Relaxed surfaces of ZrTaBe4 (F-43m)

Miller indices refer to the conventional cell with roughly a = 6.6 Å. A slab's termination, or an adsorbate's site, needn't be the most stable one. Unless it was free, the lattice is the bulk crystal's, which may come from another functional.

A (111) slab (16 Be, 4 Ta and 4 Zr atoms, net moment 1.2 μB), relaxed in r2SCAN with the first 8 atoms held:
24
Lattice="4.7005 0 0 -2.3502 4.0707 0 0 0 29.0191" pbc="T T F"
Ta 2.35 1.357 12.848
Be 0 0 13.289
Zr 0 2.714 13.771
Be 1.193 0.689 15.248
Be 3.508 0.689 15.248
Be 2.35 2.694 15.248
Ta 0 2.714 16.722
Be 2.35 1.357 17.163
Be -1.142 2.055 7.699
Be 1.142 2.055 7.699
Be 0 4.032 7.699
Ta 0 0 8.858
Be 0 2.714 9.471
Zr 2.35 1.357 9.932
Be 0 1.325 11.375
Be -1.203 3.408 11.375
Be 1.203 3.408 11.375
Zr 0 0 17.63
Be 2.35 0.012 19.124
Be 1.185 2.03 19.124
Be 3.515 2.03 19.124
Ta 0 0 20.497
Be 0 2.714 20.898
Zr 2.35 1.357 21.53

A (311) slab (24 Be, 6 Ta and 6 Zr atoms, net moment 0.5 μB), relaxed in r2SCAN with the first 12 atoms held:
36
Lattice="4.7005 0 0 2.3502 7.8657 0 0 0 26.2848" pbc="T T F"
Ta 2.35 3.589 11.51
Be 4.7 2.14 11.784
Be 3.508 6.068 11.754
Be 5.893 6.068 11.754
Zr 2.35 0.683 12.019
Be 4.7 4.258 12.77
Ta 4.7 0.008 13.515
Be 1.158 2.486 13.759
Be 3.543 2.486 13.759
Be 4.7 6.424 13.789
Zr 2.35 4.967 14.024
Be 2.35 0.676 14.775
Ta 4.7 2.805 7.698
Zr 4.7 0.132 7.861
Be 2.35 1.478 7.959
Be 3.563 5.33 7.969
Be 5.838 5.33 7.969
Be 2.35 3.522 8.721
Ta 4.7 7.155 9.452
Be 1.161 1.76 9.76
Be 3.539 1.76 9.76
Be 2.35 5.776 9.771
Zr 4.7 4.243 10.031
Be 2.35 7.841 10.728
Ta 4.7 4.315 15.587
Be 2.35 2.852 15.756
Be 3.575 6.74 15.827
Be 5.826 6.74 15.827
Zr 4.7 1.375 15.963
Be 2.35 4.974 16.817
Ta 2.35 0.705 17.527
Be 1.196 3.126 17.621
Be 3.505 3.126 17.621
Be 2.35 7.184 17.681
Zr 4.7 5.712 18.099
Be 4.7 1.373 18.444

A (110) slab (40 Be, 10 Ta and 10 Zr atoms), relaxed in r2SCAN:
60
Lattice="8.1415 0 0 2.7138 7.7477 0 0 0 26.7161" pbc="T T F"
Be 6.19 1.522 7.798
Be 3.476 5.396 7.798
Zr 4.076 0.018 8.571
Zr 9.503 3.892 8.571
Ta 4.157 2.978 8.668
Ta 9.585 6.852 8.668
Be 8.093 1.424 8.823
Be 6.746 3.338 8.82
Be 5.379 5.298 8.823
Be 4.032 7.212 8.82
Be 2.034 1.456 9.839
Be 7.462 5.33 9.839
Be 6.085 1.431 9.935
Be 3.372 5.305 9.935
Be 4.027 1.438 10.963
Ta 8.176 2.941 10.972
Be 2.685 3.357 10.954
Zr 5.405 3.839 11.047
Be 9.455 5.311 10.963
Ta 5.462 6.815 10.972
Be 8.112 7.231 10.954
Zr 10.833 7.713 11.047
Be 6.104 1.447 12.222
Be 2.047 1.46 12.166
Be 3.39 5.321 12.222
Be 7.475 5.334 12.166
Be 8.13 1.461 13.358
Ta 4.058 2.907 13.358
Be 6.794 3.376 13.358
Zr 9.482 3.843 13.358
Be 5.416 5.334 13.358
Ta 9.486 6.781 13.358
Be 4.08 7.25 13.358
Zr 6.768 7.717 13.358
Be 6.104 1.447 14.494
Be 2.047 1.46 14.55
Be 3.39 5.321 14.494
Be 7.475 5.334 14.55
Ta 8.176 2.941 15.744
Zr 5.405 3.839 15.669
Ta 5.462 6.815 15.744
Zr 10.833 7.713 15.669
Be 4.027 1.438 15.753
Be 2.685 3.357 15.762
Be 9.455 5.311 15.753
Be 8.112 7.231 15.762
Be 6.085 1.431 16.782
Be 3.372 5.305 16.782
Be 2.034 1.456 16.877
Be 7.462 5.33 16.877
Be 8.093 1.424 17.893
Be 6.746 3.338 17.896
Be 5.379 5.298 17.893
Be 4.032 7.212 17.896
Ta 4.157 2.978 18.048
Ta 9.585 6.852 18.048
Zr 4.076 0.018 18.145
Zr 9.503 3.892 18.145
Be 6.19 1.522 18.918
Be 3.476 5.396 18.918

A (331) slab (32 Be, 8 Ta and 8 Zr atoms, net moment 1.6 μB), relaxed in r2SCAN with the first 18 atoms held:
48
Lattice="4.7005 0 0 2.3502 10.2984 0 0 0 27.9863" pbc="T T F"
Be 4.7 3.764 12.094
Be 3.543 8.934 12.071
Be 5.858 8.934 12.071
Zr 4.7 6.475 12.637
Be 2.35 0.516 12.83
Ta 2.35 4.887 13.05
Be 1.158 2.443 13.602
Be 3.543 2.443 13.602
Be 2.35 7.573 13.625
Zr 2.35 10.284 14.168
Be 4.7 4.325 14.361
Ta 4.7 8.695 14.581
Be 3.508 6.252 15.133
Be 5.893 6.252 15.133
Be 2.35 1.082 15.156
Zr 2.35 3.793 15.7
Be 2.35 8.133 15.893
Ta 4.7 2.205 16.112
Be 4.7 2.747 7.84
Zr 4.7 5.431 8.105
Ta 2.35 3.72 8.525
Be 1.145 1.414 9.14
Be 3.555 1.414 9.14
Be 2.35 6.358 9.163
Zr 2.35 9.12 9.432
Be 4.7 3.269 9.889
Ta 4.7 7.5 10.087
Be 4.7 10.248 10.535
Be 1.178 5.106 10.553
Be 3.522 5.106 10.553
Zr 2.35 2.68 11.137
Be 2.35 7.027 11.298
Ta 4.7 1.012 11.491
Be 4.7 4.914 16.625
Be 3.534 10.107 16.697
Be 5.867 10.107 16.697
Zr 4.7 7.633 17.228
Be 2.35 1.651 17.438
Ta 2.35 5.906 17.706
Be 1.135 3.643 18.058
Be 3.565 3.643 18.058
Be 2.35 8.723 18.089
Zr 4.7 1.163 18.849
Be 4.7 5.478 18.77
Ta 4.7 9.715 19.139
Be 3.497 7.367 19.513
Be 5.904 7.367 19.513
Be 2.35 9.096 20.159

A (511) slab (32 Be, 8 Ta and 8 Zr atoms, net moment 3.3 μB), relaxed in r2SCAN with the first 18 atoms held:
48
Lattice="4.7005 0 0 -2.3502 12.2575 0 0 0 25.1611" pbc="T T F"
Zr 2.35 3.142 11.073
Be 1.158 5.644 11.209
Be 3.543 5.644 11.209
Be 2.35 11.797 11.229
Ta 0 8.162 11.36
Be 2.35 9.492 11.876
Zr 0 10.848 12.36
Be 1.158 1.093 12.496
Be 3.543 1.093 12.496
Be 2.35 7.245 12.515
Ta 0 3.61 12.646
Be 2.35 4.94 13.162
Zr 0 6.296 13.646
Be 2.35 2.694 13.802
Be -1.193 8.799 13.782
Be 1.193 8.799 13.782
Ta 2.35 11.316 13.933
Be 2.35 0.389 14.449
Ta 2.35 9.583 7.816
Be 0 10.744 8.191
Zr 2.35 12.15 8.326
Be 0 8.671 8.781
Be 1.2 2.468 8.879
Be 3.5 2.468 8.879
Ta 2.35 4.915 8.925
Be 0 6.329 9.423
Zr 2.35 7.657 9.703
Be 0 4.14 9.862
Be -1.209 10.209 9.974
Be 1.209 10.209 9.974
Ta 2.35 0.402 10.058
Be 0 1.697 10.591
Zr 0 1.803 14.788
Be 1.226 4.247 15.086
Be 3.474 4.247 15.086
Be 0 10.465 15.065
Ta 2.35 6.758 15.268
Be 0 8.169 15.638
Be -1.143 12.096 16.207
Be 1.143 12.096 16.207
Be 0 5.678 16.344
Zr 2.35 9.56 16.304
Ta 2.35 2.201 16.48
Be 0 3.477 16.843
Be 0 1.375 17.275
Be -1.119 7.275 17.268
Be 1.119 7.275 17.268
Zr 2.35 4.814 17.505

A (511) slab (32 Be, 8 Ta and 8 Zr atoms, net moment 0.7 μB), relaxed in r2SCAN with the first 19 atoms held:
48
Lattice="4.7005 0 0 -2.3502 12.2575 0 0 0 24.7761" pbc="T T F"
Zr 0 4.539 10.557
Be 2.35 0.936 10.712
Be -1.193 7.042 10.693
Be 1.193 7.042 10.693
Ta 2.35 9.559 10.844
Be 0 10.889 11.36
Zr 2.35 12.245 11.844
Be 1.193 2.49 11.98
Be 3.508 2.49 11.98
Be 0 8.642 11.999
Ta 2.35 5.007 12.13
Be 0 6.337 12.646
Zr 2.35 7.693 13.13
Be 0 4.091 13.286
Be -1.158 10.196 13.266
Be 1.158 10.196 13.266
Ta 2.35 0.456 13.417
Be 0 1.786 13.933
Zr 2.35 3.142 14.417
Be 2.35 12.14 7.922
Zr 2.35 1.2 7.966
Be 1.166 3.867 8.345
Be 3.535 3.867 8.345
Ta 0 6.346 8.446
Be 2.35 10.105 8.47
Be 2.35 7.761 8.931
Zr 0 9.097 9.099
Be 2.35 5.543 9.365
Ta 0 1.796 9.491
Be -1.146 11.589 9.561
Be 1.146 11.589 9.561
Be 2.35 3.081 10.061
Be 1.132 5.635 14.611
Be 3.568 5.635 14.611
Be 2.35 11.838 14.574
Ta 0 8.097 14.745
Be 2.35 9.577 15.148
Be 1.124 1.137 15.808
Be 3.576 1.137 15.808
Zr 0 10.943 15.767
Be 2.35 7.168 15.881
Ta 0 3.555 16.031
Be 2.35 4.887 16.388
Be 2.35 2.737 16.874
Be -1.211 8.849 16.857
Be 1.211 8.849 16.857
Zr 0 6.277 17.012
Ta 2.35 11.341 17.092

A (531) slab (40 Be, 10 Ta and 10 Zr atoms, net moment 1 μB), relaxed in r2SCAN with the first 24 atoms held:
60
Lattice="8.1415 0 0 -1.3569 8.0964 0 0 0 25.834" pbc="T T F"
Ta 0 2.805 10.874
Be 2.714 3.227 11.002
Zr 5.428 3.688 11.141
Be 6.116 1.048 11.587
Be 2.046 1.058 11.553
Be 1.337 5.101 11.57
Ta 5.428 6.512 11.998
Be 0 6.934 12.126
Zr 2.714 7.395 12.266
Be -0.02 0.712 12.695
Be -0.668 4.765 12.678
Be 3.402 4.755 12.711
Ta 4.071 2.123 13.123
Be 6.785 2.545 13.251
Zr 1.357 3.006 13.391
Be 2.046 0.365 13.836
Be 6.116 0.376 13.802
Be 5.407 4.419 13.819
Ta 1.357 5.83 14.247
Be 4.071 6.252 14.375
Zr 6.785 6.713 14.515
Be 4.05 0.029 14.944
Be 3.402 4.083 14.927
Be -0.668 4.072 14.96
Ta 5.438 7.811 7.731
Zr 4.065 0.689 7.761
Be 1.262 0.185 7.919
Be -0.084 1.979 8.389
Be -0.712 6.186 8.402
Be 3.454 6.202 8.405
Ta 4.148 3.554 8.693
Zr 1.4 4.359 8.762
Be 6.812 3.919 8.874
Be 2.059 1.731 9.343
Be 6.078 1.734 9.291
Be 5.411 5.765 9.343
Ta 1.391 7.175 9.694
Be 4.043 7.659 9.888
Zr 6.733 8.058 10.081
Be 4.046 1.401 10.401
Be 3.38 5.414 10.449
Be -0.613 5.409 10.474
Ta 0.032 1.451 15.42
Be 2.691 1.831 15.514
Zr 5.399 2.32 15.556
Be 1.334 3.716 16.048
Be 0.676 7.813 16.007
Be 4.744 7.785 15.993
Ta 5.443 5.157 16.582
Be -0.074 5.58 16.579
Zr 2.699 5.943 16.89
Be 3.454 3.301 17.045
Be 7.383 3.373 17.049
Be 6.745 7.506 17.096
Ta 4.029 0.68 17.572
Be 6.721 1.204 17.594
Zr 1.391 1.746 17.919
Be 5.359 2.954 17.995
Be 0.616 7.233 18.03
Be 4.776 7.27 18.048

A (531) slab (40 Be, 10 Ta and 10 Zr atoms, net moment 0.8 μB), relaxed in r2SCAN with the first 21 atoms held:
60
Lattice="8.1415 0 0 -1.3569 8.0964 0 0 0 26.2284" pbc="T T F"
Ta 4.071 3.487 11.302
Be 6.785 3.909 11.43
Zr 1.357 4.37 11.57
Be 2.046 1.73 12.015
Be 6.116 1.74 11.981
Be 5.407 5.783 11.998
Ta 1.357 7.194 12.426
Be 4.071 7.616 12.554
Zr 6.785 8.077 12.694
Be 4.05 1.394 13.123
Be -0.668 5.437 13.139
Be 3.402 5.447 13.106
Ta 0 2.805 13.551
Be 2.714 3.227 13.679
Zr 5.428 3.688 13.819
Be 2.046 1.058 14.23
Be 1.337 5.101 14.247
Be 6.116 1.048 14.264
Ta 5.428 6.512 14.675
Be 0 6.934 14.803
Zr 2.714 7.395 14.943
Be 2.17 3.01 7.796
Be 5.341 7.333 7.859
Ta 2.727 0.479 8.062
Zr 0.054 1.486 8.149
Be 5.336 0.847 8.271
Be -0.703 6.904 8.737
Be 3.384 6.871 8.743
Be 4.026 2.629 8.791
Ta 0.131 4.262 9.058
Zr 5.468 4.978 9.182
Be 2.746 4.561 9.268
Be 1.333 6.49 9.738
Be 2.04 2.391 9.822
Be 6.118 2.397 9.801
Ta 5.476 7.855 10.175
Be 1.342 0.232 10.285
Zr 4.04 0.646 10.505
Be -0.02 2.092 10.842
Be -0.677 6.125 10.845
Be 3.437 6.084 10.88
Be 3.413 4.748 15.32
Be -0.022 0.682 15.386
Be -0.687 4.821 15.359
Ta 4.136 2.123 15.855
Be 6.787 2.512 15.919
Zr 1.352 3.06 16.056
Be 2.019 0.362 16.381
Be 6.146 0.375 16.486
Be 5.444 4.416 16.474
Be 3.981 6.197 16.931
Ta 1.371 5.864 16.959
Zr 6.75 6.714 17.332
Be -0.653 4.005 17.448
Be 3.468 4.032 17.383
Be 2.738 8.086 17.503
Ta 0.113 1.445 17.876
Be 2.816 1.755 17.924
Zr 5.526 2.305 18.299
Be 0.789 7.887 18.457
